Relaxed structures from a DFT study of a recoiling Si atom in SiC (P63mc); 4H polytype, on one of the polytype's inequivalent sites, bonded to 4 C, 192-atom cell at 0 K, 4° from pointing at a bonded neighbour, on a line that passes 0.1 Å from the C atom 1.9 Å ahead

They can include metastable forms, forms that only their symmetry keeps from distorting, and reference structures, such as a clean host or a free molecule. Many lattices were held, and may come from another functional. Learned potentials proposed many of the starting structures, and made any amorphous part.

A supercell after a recoil (96 C and 96 Si atoms), relaxed in r2SCAN:
192
Lattice="-9.2314 0 10.075 9.2314 0 10.075 9.2314 10.6595 0" pbc="T T T"
C 0.069 0.039 1.839
C 1.611 2.699 1.84
C 3.143 5.369 1.844
C 6.223 5.369 1.849
C 7.766 8.033 1.852
Si 0.043 1.828 2.422
Si 3.153 1.815 2.488
Si 4.685 4.48 2.478
Si 6.231 7.142 2.487
Si 7.765 9.808 2.481
C 0.064 1.818 4.339
C 3.162 1.816 4.387
C 1.61 4.477 4.364
C 4.687 4.468 4.372
C 7.775 4.468 4.364
C 3.159 7.136 4.374
C 6.236 7.122 4.392
C 9.312 7.139 4.379
C 4.702 9.797 4.375
C 7.772 9.792 4.386
C 10.848 9.812 4.377
Si -2.995 0.035 4.993
Si 0.074 0.039 4.988
Si 3.16 0.038 5.008
Si -1.463 2.701 4.991
Si 1.611 2.699 4.985
Si 4.711 2.703 5.024
Si 6.227 5.329 4.999
Si 0.072 5.361 4.993
Si 3.151 5.358 4.995
Si 4.699 8.02 5.005
Si 7.772 8.01 5.018
Si 10.848 8.034 5.001
C 7.853 2.638 6.809
C 9.347 5.321 6.839
C -6.057 0.014 6.888
C -2.989 0.029 6.881
C 0.078 0.033 6.882
C 3.164 0.035 6.899
C 6.232 0.03 6.888
C -1.454 2.701 6.881
C 1.623 2.698 6.876
C 4.735 2.696 6.93
C 6.229 5.288 6.9
C 0.076 5.363 6.882
C 3.154 5.351 6.876
C 1.627 8.017 6.885
C 4.707 8.008 6.896
C 7.776 7.974 6.946
C 10.847 8.03 6.895
Si 7.791 6.132 7.427
Si -4.529 0.918 7.517
Si -1.457 0.928 7.513
Si 1.623 0.925 7.515
Si 4.706 0.931 7.547
Si 9.365 3.537 7.47
Si -2.992 3.588 7.515
Si 0.083 3.588 7.514
Si 3.172 3.584 7.525
Si 1.616 6.245 7.514
Si 4.692 6.219 7.519
Si 10.85 6.247 7.504
Si -1.462 6.253 7.518
Si 3.165 8.899 7.525
Si 6.233 8.917 7.529
Si 9.309 8.916 7.529
Si 12.389 8.921 7.527
Si 6.379 3.475 7.585
C 7.696 5.597 9.266
C -7.598 0.892 9.407
C -1.459 0.95 9.412
C 7.779 0.89 9.372
C -4.557 0.959 9.412
C 1.63 0.951 9.409
C 4.72 1.001 9.436
C 9.374 3.492 9.363
C -3.004 3.6 9.412
C 0.069 3.601 9.41
C 3.112 3.615 9.407
C -1.479 6.261 9.412
C 1.579 6.268 9.409
C 4.605 6.265 9.393
C 10.811 6.26 9.4
C 13.909 6.26 9.413
C 0.074 8.915 9.41
C 3.155 8.914 9.418
C 12.385 8.935 9.42
C 15.452 8.927 9.415
C 6.178 9.036 9.413
C 9.325 8.979 9.423
Si 7.714 2.71 9.817
C 7.237 6.71 9.902
Si -9.153 0.03 10.025
Si -6.069 0.026 10.038
Si -3.025 0.115 10.043
Si 0.098 0.092 10.04
Si 3.176 0.079 10.041
Si 6.231 0.055 10.031
Si -4.544 2.723 10.035
Si -1.463 2.722 10.036
Si 1.615 2.719 10.031
Si 10.881 2.652 10.028
Si 9.382 5.222 10.02
Si -3.012 5.375 10.036
Si 0.057 5.376 10.033
Si 3.098 5.378 10.029
Si 12.376 5.37 10.031
Si -1.47 8.038 10.035
Si 1.61 8.037 10.037
Si 4.697 8.031 10.041
Si 10.838 8.046 10.043
Si 13.919 8.038 10.039
Si 4.722 2.88 10.099
Si 6.001 5.278 10.173
Si 7.744 8.352 10.158
C 7.707 2.729 11.806
C -6.076 0.04 11.927
C 3.154 0.037 11.926
C 6.231 0.04 11.923
C -3.001 0.061 11.934
C 0.082 0.056 11.926
C -4.547 2.71 11.922
C -1.464 2.71 11.924
C 1.615 2.709 11.917
C 0.071 5.373 11.924
C 3.146 5.373 11.925
C 9.287 5.363 11.896
C 1.613 8.038 11.927
C 4.697 8.036 11.926
C 10.847 8.034 11.923
C 13.925 8.03 11.929
C 4.655 2.703 11.983
C 6.195 5.365 12.034
C 7.779 8.109 12.013
Si 0.086 1.827 12.545
Si 6.211 1.824 12.535
Si -1.466 4.484 12.549
Si 1.615 4.482 12.547
Si 7.742 4.468 12.538
Si 10.838 4.478 12.548
Si -3.007 1.832 12.56
Si 3.143 1.807 12.564
Si 4.665 4.469 12.611
Si 0.075 7.15 12.555
Si 3.153 7.148 12.557
Si 12.386 7.145 12.555
Si 6.231 7.159 12.571
Si 9.309 7.154 12.551
Si 1.613 9.816 12.555
Si 4.695 9.815 12.559
Si 10.85 9.813 12.553
Si 13.926 9.81 12.554
Si 7.775 9.867 12.609
C -2.995 1.816 14.45
C 0.103 1.804 14.425
C 6.239 1.813 14.438
C 1.629 4.467 14.437
C 7.77 4.473 14.441
C 9.308 7.138 14.447
C 10.855 9.797 14.446
C 3.161 1.795 14.455
C 4.68 4.476 14.488
C 3.154 7.144 14.455
C 6.232 7.155 14.466
C 4.696 9.81 14.453
C 7.776 9.83 14.482
Si -1.434 2.682 15.035
Si 0.093 5.349 15.039
Si -3.003 0.043 15.085
Si 0.098 0.036 15.074
Si 3.164 0.022 15.076
Si 1.636 2.686 15.059
Si 4.696 2.691 15.075
Si 3.151 5.366 15.083
Si 6.231 5.368 15.074
Si 4.694 8.034 15.082
Si 7.771 8.037 15.079
Si 10.852 8.022 15.072
C 1.663 2.671 16.942
C 0.111 0.011 16.954
C 4.709 2.691 16.962
C 3.156 5.362 16.968
C 6.234 5.365 16.963
C 4.691 8.029 16.968
C 7.775 8.03 16.965
Si -1.431 0.881 17.559
Si 1.641 0.9 17.589
Si 3.173 3.58 17.587
Si 4.694 6.253 17.593
Si 6.232 8.917 17.596
Si 9.321 8.903 17.591
C 3.155 3.595 19.482
